Relaxed surfaces of NbTe2 (P-3m1)

Miller indices refer to the conventional cell with roughly a = 3.7 Å, c = 7.0 Å. A slab's termination, or an adsorbate's site, needn't be the most stable one. Unless it was free, the lattice is the bulk crystal's, which may come from another functional.

A (0001) slab (2 Nb and 4 Te atoms), relaxed in r2SCAN:
6
Lattice="3.7024 0 0 -1.8512 3.2064 0 0 0 25.3751" pbc="T T F"
Te 1.851 1.069 7.303
Nb 0 0 9.129
Te 0 2.138 10.94
Te 1.851 1.069 14.435
Nb 0 0 16.246
Te 0 2.138 18.072

A (0001) slab with H added as an adsorbate (1 H, 6 Nb and 12 Te atoms, net moment 0.5 μB), relaxed in r2SCAN with the first 9 atoms held:
19
Lattice="0 6.4127 0 -5.5536 3.2064 0 0 0 25.3751" pbc="T T F"
Te -1.851 1.069 6.053
Te -3.702 4.275 6.053
Te 0 4.275 6.053
Nb 0 0 7.879
Nb -1.851 3.206 7.879
Nb -3.702 6.413 7.879
Te -3.702 2.138 9.69
Te 0 2.138 9.69
Te -1.851 5.344 9.69
Te -3.763 4.31 13.145
Te -1.795 1.15 13.215
Te -0.042 4.186 13.215
Nb -3.525 6.447 14.975
Nb -5.494 9.448 14.975
Nb -2.106 3.353 15.102
Te -0.017 2.147 16.672
H -2.401 3.524 16.88
Te -1.814 5.522 16.921
Te -3.838 8.429 16.921

A (0001) slab with H added as an adsorbate (1 H, 6 Nb and 12 Te atoms, net moment 0.5 μB), relaxed in r2SCAN with the first 9 atoms held:
19
Lattice="0 6.4127 0 -5.5536 3.2064 0 0 0 25.3751" pbc="T T F"
Te -1.851 1.069 6.053
Te -3.702 4.275 6.053
Te 0 4.275 6.053
Nb 0 0 7.879
Nb -1.851 3.206 7.879
Nb -3.702 6.413 7.879
Te -3.702 2.138 9.69
Te 0 2.138 9.69
Te -1.851 5.344 9.69
Te -3.759 4.302 13.154
Te -5.545 7.503 13.155
Te -1.871 1.238 13.393
Nb -3.729 6.321 15.031
Nb -0.016 6.311 15.034
Nb -1.876 3.623 15.07
Te -3.712 2.198 16.824
Te -0.032 2.201 16.818
H -1.902 3.845 16.887
Te -1.872 5.735 16.996

A (0001) slab with H added as an adsorbate (1 H, 6 Nb and 12 Te atoms, net moment 0.8 μB), relaxed in r2SCAN with the first 9 atoms held:
19
Lattice="0 6.4127 0 -5.5536 3.2064 0 0 0 25.3751" pbc="T T F"
Te -1.851 1.069 6.053
Te -3.702 4.275 6.053
Te 0 4.275 6.053
Nb 0 0 7.879
Nb -1.851 3.206 7.879
Nb -3.702 6.413 7.879
Te -3.702 2.138 9.69
Te 0 2.138 9.69
Te -1.851 5.344 9.69
Te -1.728 1.126 13.214
Te -0.003 4.113 13.218
Te -3.83 4.333 13.214
Nb -0.003 6.019 15.047
Nb -2.186 3.382 15.05
Nb -3.371 6.587 15.05
Te -0.002 2.125 16.339
Te -1.852 5.329 17.008
Te -3.706 8.535 17.008
H -5.55 5.323 18.011

A (0001) slab with H added as an adsorbate (1 H, 6 Nb and 12 Te atoms, net moment 1.3 μB), relaxed in r2SCAN with the first 9 atoms held:
19
Lattice="0 6.4127 0 -5.5536 3.2064 0 0 0 25.3751" pbc="T T F"
Te -1.851 1.069 6.053
Te -3.702 4.275 6.053
Te 0 4.275 6.053
Nb 0 0 7.879
Nb -1.851 3.206 7.879
Nb -3.702 6.413 7.879
Te -3.702 2.138 9.69
Te 0 2.138 9.69
Te -1.851 5.344 9.69
Te -1.851 1.069 13.037
Te -3.702 4.275 13.388
Te 0 4.275 13.388
Nb -0.216 0.125 15.125
Nb -1.851 2.957 15.125
Nb -3.486 6.538 15.125
H -1.851 1.069 15.548
Te -3.818 2.204 16.963
Te -1.851 5.21 16.963
Te -5.438 5.411 16.963

A (0001) slab with O2H added as an adsorbate (1 H, 6 Nb, 2 O and 12 Te atoms, net moment 0.8 μB), relaxed in r2SCAN with the first 9 atoms held:
21
Lattice="0 6.4127 0 -5.5536 3.2064 0 0 0 25.3751" pbc="T T F"
Te -1.851 1.069 6.053
Te -3.702 4.275 6.053
Te 0 4.275 6.053
Nb 0 0 7.879
Nb -1.851 3.206 7.879
Nb -3.702 6.413 7.879
Te -3.702 2.138 9.69
Te 0 2.138 9.69
Te -1.851 5.344 9.69
Te -1.746 1.144 13.203
Te -0.013 4.116 13.228
Te -3.833 4.346 13.2
Nb -0.006 6.04 15.04
Nb -2.215 3.404 15.059
Nb -3.37 6.61 15.054
Te -0.016 2.136 16.215
Te -1.857 5.363 17.013
Te -3.725 8.556 17.02
O -0.011 1.791 18.24
O -0.027 3.022 18.982
H -0.967 3.1 19.204

A (0001) slab (6 Nb and 12 Te atoms), relaxed in r2SCAN with the first 9 atoms held:
18
Lattice="0 6.4127 0 -5.5536 3.2064 0 0 0 25.3751" pbc="T T F"
Te -1.851 1.069 6.053
Te -3.702 4.275 6.053
Te 0 4.275 6.053
Nb 0 0 7.879
Nb -1.851 3.206 7.879
Nb -3.702 6.413 7.879
Te -3.702 2.138 9.69
Te 0 2.138 9.69
Te -1.851 5.344 9.69
Te -1.859 1.073 13.202
Te -3.709 4.28 13.202
Te -0.007 4.28 13.202
Nb -0.007 0.005 15.013
Nb -1.858 3.211 15.013
Nb -3.71 6.418 15.014
Te -3.709 2.143 16.842
Te -0.008 2.142 16.842
Te -1.858 5.348 16.841
